Relaxed structures from a DFT study of Ti on Si's site at the Lomer edge dislocation in Si (Fd-3m)

They can include metastable forms and reference structures, such as a clean host or a free molecule. Learned potentials proposed many of the starting structures, and made any amorphous part.

The defect in the dipole's cell (Si559Ti, charge +1, net moment 0.5 μB), relaxed in r2SCAN:
560
Lattice="19.118 -19.3038 -1.9265 19.1181 19.3038 1.9234 0 0 15.3992" pbc="T T T"
Si 19.208 -17.247 0
Si 21.221 -15.865 -0.001
Si 17.405 -15.832 0.003
Si 15.895 -11.682 -0.002
Si 19.631 -11.738 -0.001
Si 23.468 -11.735 -0.002
Si 12.127 -11.559 -0.001
Si 25.446 -10.374 0
Si 10.197 -10.293 0
Si 14.052 -10.295 -0.001
Si 17.784 -10.32 -0.002
Si 21.552 -10.344 -0.002
Si 8.272 -6.474 0
Si 12.111 -6.474 -0.001
Si 15.821 -6.31 -0.001
Si 19.523 -6.194 -0.002
Si 23.389 -6.168 -0.001
Si 27.322 -6.065 0.003
Si 31.307 -6.068 0.004
Si 10.193 -5.238 0
Si 6.491 -5.023 0
Si 13.895 -5.022 0
Si 17.574 -4.813 -0.002
Si 21.386 -4.805 -0.002
Si 25.274 -4.735 -0.007
Si 29.316 -4.678 0.01
Si 33.355 -4.737 -0.007
Si 9.001 -1.244 0
Si 11.381 -1.244 0
Si 5.417 -0.764 0
Si 14.966 -0.763 -0.001
Si 1.553 -0.708 0.001
Si 18.833 -0.706 0
Si 22.702 -0.662 -0.001
Si 35.926 -0.662 -0.002
Si 26.597 -0.506 0.005
Si 32.032 -0.509 0.003
Si 18.853 -18.592 1.923
Si 17.588 -14.481 1.927
Si 21.398 -14.496 1.924
Si 19.537 -13.103 1.925
Si 23.397 -13.135 1.924
Si 15.828 -12.995 1.923
Si 10.193 -9.014 1.924
Si 14.049 -9.011 1.924
Si 17.781 -8.984 1.923
Si 21.549 -8.954 1.923
Si 25.441 -8.943 1.927
Si 29.314 -8.928 1.922
Si 8.263 -7.748 1.925
Si 12.127 -7.747 1.925
Si 15.893 -7.622 1.924
Si 19.625 -7.561 1.923
Si 23.466 -7.569 1.924
Si 27.363 -7.498 1.93
Si 10.191 -3.993 1.925
Si 6.584 -3.722 1.925
Si 13.799 -3.722 1.924
Si 17.38 -3.457 1.923
Si 21.208 -3.433 1.922
Si 25.156 -3.34 1.92
Si 33.474 -3.342 1.919
Si 29.316 -3.095 1.885
Si 8.504 -2.477 1.925
Si 11.879 -2.477 1.925
Si 4.989 -2.097 1.925
Si 15.396 -2.095 1.924
Si 19.193 -2.05 1.924
Si 23.05 -2.017 1.921
Si 35.578 -2.018 1.92
Si 27.042 -1.882 1.906
Si 31.589 -1.883 1.906
Si 7.941 1.896 1.925
Si 12.444 1.896 1.925
Si 3.944 2.023 1.925
Si 16.443 2.022 1.925
Si 20.3 2.054 1.925
Si 24.087 2.113 1.936
Si 34.543 2.114 1.933
Si 27.629 2.473 1.918
Si 31.003 2.473 1.917
Si 10.192 3.112 1.925
Si 6.047 3.345 1.925
Si 14.339 3.343 1.926
Si 18.287 3.436 1.926
Si 22.109 3.47 1.93
Si 25.707 3.718 1.923
Si 32.926 3.718 1.921
Si 29.317 3.99 1.921
Si 8.257 7.482 1.925
Si 12.132 7.481 1.925
Si 16.04 7.566 1.926
Si 19.877 7.563 1.925
Si 23.613 7.62 1.924
Si 27.38 7.745 1.923
Si 10.195 8.923 1.925
Si 14.061 8.928 1.926
Si 17.955 8.956 1.925
Si 21.725 8.982 1.924
Si 25.458 9.009 1.924
Si 23.683 12.992 1.924
Si 16.121 13.134 1.925
Si 19.983 13.106 1.925
Si 18.122 14.497 1.924
Si 21.933 14.488 1.924
Si 19.203 -17.25 3.848
Si 21.218 -15.867 3.847
Si 17.395 -15.841 3.847
Si 15.894 -11.683 3.848
Si 19.632 -11.736 3.848
Si 23.468 -11.734 3.85
Si 12.127 -11.559 3.848
Si 10.197 -10.293 3.85
Si 14.052 -10.295 3.849
Si 17.783 -10.32 3.848
Si 21.553 -10.343 3.849
Si 8.272 -6.473 3.85
Si 12.112 -6.473 3.849
Si 15.823 -6.309 3.848
Si 19.528 -6.193 3.847
Si 23.396 -6.164 3.847
Si 27.35 -6.03 3.841
Si 31.279 -6.031 3.841
Si 10.193 -5.238 3.85
Si 13.896 -5.022 3.849
Si 17.577 -4.813 3.848
Si 21.393 -4.804 3.847
Si 25.287 -4.736 3.845
Si 33.342 -4.738 3.845
Si 29.314 -4.564 3.831
Si 9.001 -1.244 3.849
Si 5.413 -0.765 3.85
Si 14.97 -0.764 3.849
Si 1.545 -0.709 3.85
Si 18.842 -0.708 3.849
Si 22.719 -0.667 3.848
Si 35.91 -0.667 3.846
Si 26.663 -0.544 3.844
Si 31.969 -0.545 3.843
Si 7.545 0.546 3.849
Si 12.838 0.546 3.85
Si 3.606 0.669 3.85
Si 16.781 0.669 3.85
Si 20.657 0.71 3.849
Si 24.529 0.768 3.849
Si 34.105 0.769 3.846
Si 28.125 1.242 3.845
Si 30.508 1.241 3.845
Si 10.193 4.573 3.85
Si 6.171 4.742 3.85
Si 25.611 5.019 3.847
Si 33.018 5.02 3.846
Si 29.315 5.234 3.847
Si 23.684 6.307 3.849
Si 27.396 6.47 3.848
Si 31.237 6.47 3.847
Si 17.959 10.346 3.85
Si 21.726 10.318 3.85
Si 25.456 10.292 3.848
Si 16.043 11.732 3.85
Si 19.883 11.74 3.85
Si 23.614 11.68 3.849
Si 22.122 15.844 3.849
Si 18.299 15.868 3.848
Si 20.314 17.252 3.848
Si 25.447 -10.372 3.852
Si 6.49 -5.023 3.85
Si 11.382 -1.244 3.85
Si 14.216 4.74 3.85
Si 18.109 4.806 3.851
Si 21.921 4.82 3.854
Si 8.232 6.036 3.85
Si 12.155 6.035 3.85
Si 16.109 6.166 3.851
Si 19.972 6.198 3.852
Si 14.069 10.358 3.854
Si 12.147 11.803 3.858
Si 18.853 -18.593 5.773
Si 17.587 -14.481 5.768
Si 21.397 -14.497 5.771
Si 19.536 -13.104 5.771
Si 23.395 -13.138 5.772
Si 15.827 -12.996 5.773
Si 10.193 -9.013 5.774
Si 14.049 -9.011 5.773
Si 17.783 -8.983 5.772
Si 21.552 -8.952 5.772
Si 25.451 -8.929 5.772
Si 29.314 -8.922 5.772
Si 8.262 -7.747 5.775
Si 12.127 -7.747 5.774
Si 15.894 -7.622 5.773
Si 19.627 -7.56 5.772
Si 23.47 -7.565 5.772
Si 27.379 -7.475 5.772
Si 10.191 -3.993 5.774
Si 6.583 -3.722 5.775
Si 13.8 -3.721 5.774
Si 17.382 -3.457 5.772
Si 21.212 -3.434 5.772
Si 25.163 -3.34 5.772
Si 33.467 -3.342 5.772
Si 29.316 -3.104 5.772
Si 8.504 -2.477 5.774
Si 11.879 -2.477 5.775
Si 4.987 -2.097 5.775
Si 15.397 -2.095 5.774
Si 19.196 -2.051 5.774
Si 23.056 -2.019 5.773
Si 35.573 -2.02 5.771
Si 27.057 -1.891 5.772
Si 31.574 -1.892 5.772
Si 7.94 1.895 5.774
Si 12.445 1.895 5.774
Si 3.941 2.022 5.774
Si 16.445 2.021 5.774
Si 20.306 2.052 5.773
Si 24.104 2.098 5.773
Si 34.527 2.1 5.771
Si 27.628 2.473 5.771
Si 31.005 2.473 5.772
Si 10.192 3.111 5.774
Si 6.045 3.344 5.774
Si 14.341 3.342 5.775
Si 18.291 3.434 5.774
Si 22.119 3.46 5.775
Si 25.708 3.719 5.773
Si 32.926 3.719 5.771
Si 29.317 3.989 5.772
Si 8.258 7.484 5.775
Si 12.131 7.484 5.775
Si 16.04 7.566 5.777
Si 19.876 7.565 5.775
Si 23.614 7.619 5.774
Si 27.381 7.744 5.772
Si 10.194 8.928 5.775
Si 14.061 8.929 5.779
Si 17.954 8.958 5.775
Si 21.725 8.982 5.774
Si 25.459 9.008 5.773
Si 23.681 12.993 5.774
Si 16.114 13.137 5.773
Si 19.979 13.108 5.774
Si 18.115 14.498 5.773
Si 21.929 14.488 5.773
Si 19.207 -17.248 7.696
Si 21.221 -15.866 7.696
Si 17.404 -15.833 7.692
Si 15.895 -11.683 7.697
Si 19.631 -11.738 7.696
Si 23.468 -11.735 7.694
Si 12.127 -11.559 7.697
Si 25.446 -10.372 7.692
Si 10.197 -10.294 7.699
Si 14.052 -10.295 7.698
Si 17.784 -10.32 7.697
Si 21.552 -10.345 7.696
Si 8.271 -6.473 7.699
Si 12.112 -6.473 7.699
Si 15.823 -6.309 7.698
Si 19.528 -6.193 7.697
Si 23.396 -6.164 7.698
Si 27.351 -6.03 7.703
Si 31.279 -6.031 7.703
Si 10.193 -5.238 7.7
Si 6.49 -5.023 7.7
Si 13.896 -5.022 7.699
Si 17.577 -4.813 7.698
Si 21.393 -4.804 7.698
Si 25.287 -4.736 7.698
Si 33.342 -4.738 7.698
Si 29.315 -4.564 7.712
Si 9.001 -1.244 7.699
Si 11.381 -1.244 7.7
Si 5.413 -0.765 7.699
Si 14.97 -0.764 7.698
Si 1.545 -0.709 7.699
Si 18.842 -0.708 7.698
Si 22.719 -0.667 7.697
Si 35.91 -0.667 7.696
Si 26.663 -0.545 7.701
Si 31.97 -0.545 7.7
Si 7.545 0.546 7.699
Si 12.838 0.546 7.699
Si 3.606 0.669 7.699
Si 16.781 0.668 7.699
Si 20.657 0.71 7.699
Si 24.528 0.768 7.698
Si 34.105 0.769 7.696
Si 28.125 1.242 7.698
Si 30.508 1.241 7.698
Si 10.193 4.572 7.699
Si 6.171 4.741 7.698
Si 14.216 4.74 7.699
Si 18.11 4.804 7.699
Si 21.921 4.82 7.694
Si 25.611 5.018 7.698
Si 33.018 5.019 7.697
Si 29.315 5.234 7.697
Si 8.233 6.036 7.699
Si 12.154 6.035 7.699
Si 16.111 6.162 7.699
Si 19.972 6.197 7.697
Si 23.684 6.307 7.699
Si 27.396 6.47 7.697
Si 31.236 6.47 7.696
Si 17.956 10.348 7.699
Si 21.724 10.319 7.698
Si 25.456 10.292 7.698
Si 14.058 10.373 7.699
Si 16.039 11.736 7.699
Si 19.88 11.741 7.698
Si 23.613 11.68 7.698
Si 12.13 11.828 7.698
Si 22.12 15.844 7.698
Si 18.295 15.868 7.698
Si 20.311 17.251 7.698
Si 18.864 -18.59 9.622
Si 17.588 -14.481 9.621
Si 21.399 -14.496 9.621
Si 19.537 -13.104 9.621
Si 23.397 -13.136 9.62
Si 15.829 -12.995 9.622
Si 10.193 -9.014 9.623
Si 14.049 -9.012 9.622
Si 17.781 -8.985 9.622
Si 21.549 -8.955 9.621
Si 25.44 -8.944 9.617
Si 29.314 -8.928 9.623
Si 8.263 -7.748 9.624
Si 12.127 -7.748 9.624
Si 15.893 -7.622 9.623
Si 19.625 -7.562 9.621
Si 23.466 -7.57 9.621
Si 27.363 -7.498 9.614
Si 10.191 -3.993 9.624
Si 6.583 -3.722 9.624
Si 13.799 -3.722 9.623
Si 17.38 -3.457 9.622
Si 21.208 -3.434 9.622
Si 25.156 -3.34 9.624
Si 33.474 -3.342 9.624
Si 8.504 -2.477 9.624
Si 11.879 -2.477 9.624
Si 4.989 -2.097 9.624
Si 15.396 -2.095 9.623
Si 19.193 -2.05 9.623
Si 23.05 -2.017 9.623
Si 35.579 -2.018 9.622
Si 27.042 -1.883 9.638
Si 31.59 -1.883 9.637
Si 7.941 1.896 9.623
Si 12.444 1.896 9.623
Si 3.944 2.022 9.623
Si 16.443 2.021 9.623
Si 20.301 2.054 9.622
Si 24.087 2.112 9.611
Si 34.543 2.113 9.61
Si 27.629 2.472 9.626
Si 31.003 2.472 9.626
Si 10.192 3.111 9.623
Si 6.047 3.344 9.623
Si 14.339 3.342 9.624
Si 18.288 3.435 9.624
Si 22.109 3.469 9.618
Si 25.707 3.718 9.624
Si 32.926 3.718 9.622
Si 29.317 3.99 9.623
Si 8.258 7.484 9.623
Si 12.131 7.483 9.623
Si 16.039 7.566 9.621
Si 19.877 7.563 9.623
Si 23.613 7.62 9.623
Si 27.38 7.744 9.621
Si 10.195 8.928 9.623
Si 14.061 8.93 9.618
Si 17.955 8.956 9.623
Si 21.725 8.982 9.623
Si 25.458 9.008 9.622
Si 23.681 12.993 9.623
Si 16.114 13.137 9.624
Si 19.979 13.108 9.623
Si 18.115 14.497 9.623
Si 21.929 14.488 9.623
Si 29.318 -3.096 9.66
Si 19.209 -17.247 11.547
Si 21.222 -15.865 11.547
Si 17.403 -15.834 11.547
Si 15.895 -11.682 11.547
Si 19.631 -11.738 11.547
Si 23.468 -11.735 11.546
Si 12.128 -11.559 11.548
Si 25.446 -10.374 11.545
Si 10.197 -10.294 11.549
Si 14.052 -10.295 11.548
Si 17.784 -10.32 11.547
Si 21.552 -10.344 11.547
Si 8.272 -6.474 11.549
Si 12.111 -6.474 11.548
Si 15.82 -6.31 11.547
Si 19.523 -6.195 11.546
Si 23.389 -6.168 11.546
Si 27.324 -6.064 11.542
Si 31.308 -6.067 11.541
Si 10.193 -5.238 11.549
Si 6.491 -5.023 11.549
Si 13.895 -5.022 11.548
Si 17.573 -4.813 11.547
Si 21.386 -4.805 11.547
Si 29.317 -4.675 11.537
Si 9.001 -1.244 11.549
Si 11.381 -1.245 11.549
Si 5.416 -0.764 11.549
Si 14.966 -0.763 11.547
Si 1.553 -0.708 11.548
Si 18.833 -0.707 11.547
Si 22.702 -0.662 11.545
Si 35.926 -0.662 11.544
Si 26.597 -0.507 11.539
Si 32.032 -0.509 11.54
Si 7.547 0.547 11.549
Si 12.836 0.547 11.549
Si 3.611 0.67 11.549
Si 16.776 0.67 11.548
Si 20.647 0.713 11.548
Si 24.495 0.794 11.534
Si 34.137 0.793 11.534
Si 10.193 4.573 11.548
Si 6.172 4.742 11.548
Si 14.216 4.74 11.548
Si 18.108 4.806 11.548
Si 21.921 4.82 11.547
Si 25.609 5.02 11.547
Si 33.02 5.021 11.546
Si 29.315 5.237 11.546
Si 8.232 6.036 11.547
Si 12.155 6.035 11.547
Si 16.109 6.166 11.547
Si 19.972 6.197 11.548
Si 23.683 6.308 11.548
Si 27.395 6.471 11.547
Si 31.237 6.471 11.546
Si 17.959 10.346 11.548
Si 21.726 10.317 11.548
Si 25.456 10.292 11.547
Si 14.069 10.358 11.543
Si 16.043 11.732 11.547
Si 19.882 11.739 11.547
Si 23.614 11.68 11.548
Si 12.146 11.804 11.54
Si 22.122 15.844 11.548
Si 18.299 15.868 11.548
Si 20.314 17.252 11.547
Si 25.274 -4.736 11.55
Si 33.355 -4.737 11.55
Si 28.12 1.234 11.551
Si 30.512 1.233 11.552
Si 18.864 -18.59 13.473
Si 17.588 -14.481 13.474
Si 21.399 -14.496 13.472
Si 19.537 -13.104 13.473
Si 23.397 -13.136 13.472
Si 15.829 -12.995 13.473
Si 10.193 -9.014 13.473
Si 14.049 -9.011 13.473
Si 17.782 -8.984 13.472
Si 21.55 -8.954 13.472
Si 25.442 -8.943 13.472
Si 29.314 -8.934 13.472
Si 8.263 -7.748 13.474
Si 12.127 -7.747 13.474
Si 15.894 -7.622 13.473
Si 19.625 -7.561 13.472
Si 23.467 -7.569 13.472
Si 27.368 -7.501 13.472
Si 10.191 -3.994 13.474
Si 6.587 -3.723 13.474
Si 13.795 -3.723 13.473
Si 17.368 -3.459 13.472
Si 21.178 -3.437 13.472
Si 25.086 -3.334 13.471
Si 33.542 -3.335 13.471
Ti 29.311 -2.999 13.475
Si 8.506 -2.477 13.474
Si 11.877 -2.477 13.475
Si 4.995 -2.097 13.474
Si 15.389 -2.094 13.473
Si 19.176 -2.049 13.473
Si 23.007 -2.019 13.472
Si 35.621 -2.02 13.471
Si 26.907 -1.833 13.472
Si 31.716 -1.838 13.471
Si 7.941 1.896 13.474
Si 12.443 1.896 13.474
Si 3.944 2.023 13.474
Si 16.442 2.022 13.474
Si 20.3 2.055 13.473
Si 24.089 2.111 13.473
Si 34.541 2.112 13.471
Si 27.63 2.476 13.471
Si 31.002 2.477 13.471
Si 10.192 3.112 13.473
Si 6.047 3.345 13.473
Si 14.339 3.343 13.474
Si 18.286 3.437 13.474
Si 22.11 3.468 13.474
Si 25.706 3.719 13.473
Si 32.927 3.719 13.471
Si 29.316 3.994 13.471
Si 8.257 7.482 13.473
Si 12.132 7.481 13.473
Si 16.04 7.566 13.473
Si 19.877 7.563 13.474
Si 23.612 7.62 13.473
Si 27.38 7.744 13.472
Si 10.195 8.923 13.473
Si 14.061 8.928 13.471
Si 17.955 8.956 13.473
Si 21.725 8.982 13.473
Si 25.458 9.008 13.473
Si 23.683 12.992 13.473
Si 16.121 13.133 13.472
Si 19.983 13.106 13.472
Si 18.122 14.497 13.473
Si 21.933 14.488 13.473
Si 7.548 0.547 15.399
Si 12.836 0.547 15.399
Si 3.611 0.671 15.399
Si 16.776 0.67 15.399
Si 20.647 0.713 15.399
Si 24.495 0.794 15.411
Si 34.137 0.794 15.408
Si 28.12 1.234 15.392
Si 30.512 1.234 15.392
Si 10.193 4.572 15.399
Si 6.171 4.741 15.398
Si 14.216 4.74 15.399
Si 18.108 4.806 15.399
Si 21.921 4.82 15.4
Si 25.609 5.02 15.397
Si 33.02 5.021 15.396
Si 29.315 5.237 15.397
Si 8.232 6.036 15.399
Si 12.155 6.035 15.399
Si 16.109 6.165 15.399
Si 19.972 6.197 15.4
Si 23.683 6.308 15.398
Si 27.395 6.471 15.398
Si 31.237 6.471 15.397
Si 17.958 10.346 15.399
Si 21.725 10.318 15.398
Si 25.456 10.292 15.398
Si 14.067 10.358 15.399
Si 16.042 11.733 15.398
Si 19.882 11.74 15.398
Si 23.614 11.68 15.398
Si 12.141 11.802 15.399
Si 22.133 15.843 15.398
Si 18.329 15.865 15.398
Si 20.331 17.253 15.397
